Relaxed surfaces of Zr2Fe2SiGe (Pmn21)

Miller indices refer to the conventional cell with roughly a = 3.7 Å, b = 6.6 Å, c = 7.7 Å. A slab's termination, or an adsorbate's site, needn't be the most stable one. Unless it was free, the lattice is the bulk crystal's, which may come from another functional.

A (011) slab (12 Fe, 6 Ge, 6 Si and 12 Zr atoms, net moment 26.8 μB), relaxed in r2SCAN with the first 12 atoms held:
36
Lattice="3.6894 0 0 0 10.1957 0 0 0 28.7765" pbc="T T F"
Ge 0 2.196 12.541
Zr 1.845 4.243 12.604
Zr 0 9.62 12.928
Fe 1.845 7.346 13.427
Si 0 5.811 13.828
Fe 1.845 1.622 14.077
Fe 0 3.411 14.778
Ge 1.845 9.377 14.962
Fe 0 7.772 15.3
Zr 1.845 5.523 15.817
Zr 0 0.775 16.224
Si 1.845 2.784 16.236
Ge 0 7.938 7.439
Zr 1.845 9.986 7.708
Zr 0 5.24 7.982
Si 0 1.489 8.635
Fe 1.845 2.992 8.642
Fe 1.845 7.423 9.022
Fe 0 9.281 9.723
Ge 1.845 5.079 9.948
Fe 0 3.45 10.253
Zr 1.845 1.191 10.739
Zr 0 6.638 11.187
Si 1.845 8.644 11.181
Ge 0 6.529 17.582
Zr 1.845 8.577 17.636
Zr 0 3.744 18.03
Fe 1.845 1.477 18.462
Si 0 10.11 18.833
Fe 1.845 5.898 19.098
Fe 0 7.828 19.782
Fe 0 1.897 20.099
Ge 1.845 3.469 20.235
Zr 1.845 9.933 20.76
Zr 0 5.255 21.1
Si 1.845 7.248 21.199

A (021) slab (16 Fe, 8 Ge, 8 Si and 16 Zr atoms, net moment 35.7 μB), relaxed in r2SCAN with the first 19 atoms held:
48
Lattice="3.6894 0 0 0 16.8275 0 0 0 28.6238" pbc="T T F"
Fe 0 1.874 11.803
Si 0 10.171 12.866
Fe 1.845 11.756 12.942
Fe 0 7.597 13.052
Zr 0 14.075 13.148
Ge 0 0.008 13.608
Zr 0 4.649 13.642
Zr 1.845 1.942 14.282
Si 1.845 6.562 14.256
Zr 1.845 9.301 14.677
Fe 0 11.602 14.857
Fe 1.845 15.828 14.902
Ge 1.845 13.234 15.016
Si 0 3.071 15.92
Fe 1.845 4.656 15.997
Fe 0 0.497 16.107
Zr 0 6.975 16.202
Ge 0 9.735 16.662
Zr 0 14.377 16.697
Ge 0 13.962 7.58
Zr 1.845 15.907 8.315
Fe 1.845 13.311 8.901
Si 0 0.46 9.7
Fe 1.845 1.931 10.11
Fe 0 14.721 10.09
Zr 0 4.301 10.173
Ge 0 7.041 10.472
Zr 0 11.728 10.585
Si 1.845 13.605 11.246
Zr 1.845 8.991 11.275
Zr 1.845 16.395 11.61
Fe 1.845 6.079 11.822
Ge 1.845 3.534 11.99
Zr 1.845 11.671 17.308
Si 1.845 16.308 17.329
Zr 1.845 2.22 17.714
Fe 0 4.557 17.721
Fe 1.845 8.692 17.92
Ge 1.845 6.061 18.231
Si 0 12.761 18.909
Fe 1.845 14.372 18.952
Fe 0 10.329 19.155
Zr 0 16.713 19.27
Zr 0 7.487 19.625
Si 1.845 9.359 20.326
Zr 1.845 12.065 20.699
Fe 0 14.348 20.658
Ge 1.845 15.741 21.141

A (010) slab (8 Fe, 4 Ge, 4 Si and 8 Zr atoms, net moment 15.1 μB), relaxed in r2SCAN with the first 9 atoms held:
24
Lattice="3.6894 0 0 0 7.729 0 0 0 27.7056" pbc="T T F"
Si 1.845 2.885 11.606
Si 0 6.75 11.755
Fe 1.845 0.446 12.451
Zr 1.845 5.235 13.074
Zr 0 2.495 13.556
Fe 0 7.277 14.149
Ge 1.845 0.984 14.94
Ge 0 4.849 15.07
Fe 1.845 3.412 15.86
Fe 0 7.265 7.914
Ge 1.845 1.085 8.218
Ge 0 4.789 8.394
Fe 1.845 3.426 9.24
Zr 1.845 6.367 9.77
Zr 0 1.374 10.258
Fe 0 4.298 10.924
Zr 1.845 6.364 16.471
Zr 0 1.354 16.921
Fe 0 4.305 17.596
Si 1.845 2.897 18.231
Si 0 6.754 18.514
Fe 1.845 0.527 18.968
Zr 1.845 5.172 19.67
Zr 0 2.242 20.04

A (012) slab (16 Fe, 8 Ge, 8 Si and 16 Zr atoms, net moment 33.8 μB), relaxed in r2SCAN with the first 21 atoms held:
48
Lattice="3.6894 0 0 0 15.3817 0 0 0 29.1725" pbc="T T F"
Ge 1.845 8.053 11.626
Ge 0 0.475 11.692
Si 0 4.312 11.724
Zr 0 9.972 12.296
Fe 0 6.648 12.472
Zr 0 13.365 12.966
Fe 1.845 0.436 13.331
Fe 0 2.355 13.407
Zr 1.845 4.692 13.697
Fe 1.845 11.38 14.182
Zr 1.845 8.179 14.422
Si 1.845 2.242 14.99
Ge 0 6.224 15.033
Ge 1.845 13.802 14.968
Si 0 10.061 15.065
Zr 0 0.339 15.637
Fe 0 12.397 15.813
Zr 0 3.732 16.308
Fe 1.845 6.185 16.672
Fe 0 8.104 16.748
Zr 1.845 10.441 17.038
Zr 1.845 12.021 7.937
Fe 1.845 15.364 7.868
Ge 1.845 2.401 8.153
Ge 0 9.994 8.323
Si 0 13.943 8.307
Zr 0 4.246 9.002
Fe 0 1.035 9.157
Zr 0 7.582 9.678
Fe 1.845 10.009 9.997
Fe 0 12.006 10.049
Zr 1.845 14.339 10.347
Fe 1.845 5.622 10.765
Zr 1.845 2.448 11.056
Si 1.845 11.867 11.634
Fe 1.845 1.691 17.513
Zr 1.845 13.898 17.727
Ge 0 11.972 18.294
Si 0 0.339 18.392
Si 1.845 8.035 18.384
Ge 1.845 4.115 18.51
Zr 0 6.045 18.752
Fe 0 2.62 18.89
Zr 0 9.639 19.676
Fe 1.845 11.813 19.878
Fe 0 13.823 19.981
Zr 1.845 0.699 20.274
Si 1.845 13.566 21.358
